Relaxed crystal structures

PtSe2 (P-3m1), relaxed in optB88-vdW:
{"group": "P-3m1", "cell": {"a": 3.796, "c": 5.136}, "sites": [["Pt", "1a", 0, 0, 0], ["Se", "2d", "1/3", "2/3", 0.2547]]}

Si2Se (Pmmn), relaxed in r2SCAN+D4:
{"group": "Pmmn", "origin": 2, "cell": {"a": 3.881, "b": 5.507, "c": 6.235}, "sites": [["Si", "4e", 0.25, 0.5368, 0.1047], ["Se", "2a", 0.25, 0.25, 0.3757]]}
